Relaxed crystal structures

ScInS3 (I41/amd), no spin, relaxed in r2SCAN+rVV10:
{"group": "I4_1/amd", "origin": 2, "cell": {"a": 7.6, "c": 31.972}, "sites": [["In", "8c", 0, 0, 0], ["In", "8e", 0, 0.25, 0.2045], ["Sc", "16h", 0, 0.9807, 0.3334], ["S", "16h", 0, 0.9923, 0.2516], ["S", "16h", 0, 0.0159, 0.0801], ["S", "16h", 0, 0.0236, 0.4137]]}

YIn3S6 (I41/amd), no spin, relaxed in r2SCAN+rVV10:
{"group": "I4_1/amd", "origin": 2, "cell": {"a": 7.706, "c": 32.805}, "sites": [["Y", "8c", 0, 0, 0], ["In", "8e", 0, 0.25, 0.203], ["In", "16h", 0, 0.9788, 0.3343], ["S", "16h", 0, 0.0003, 0.2508], ["S", "16h", 0, 0.0139, 0.0824], ["S", "16h", 0, 0.0265, 0.414]]}
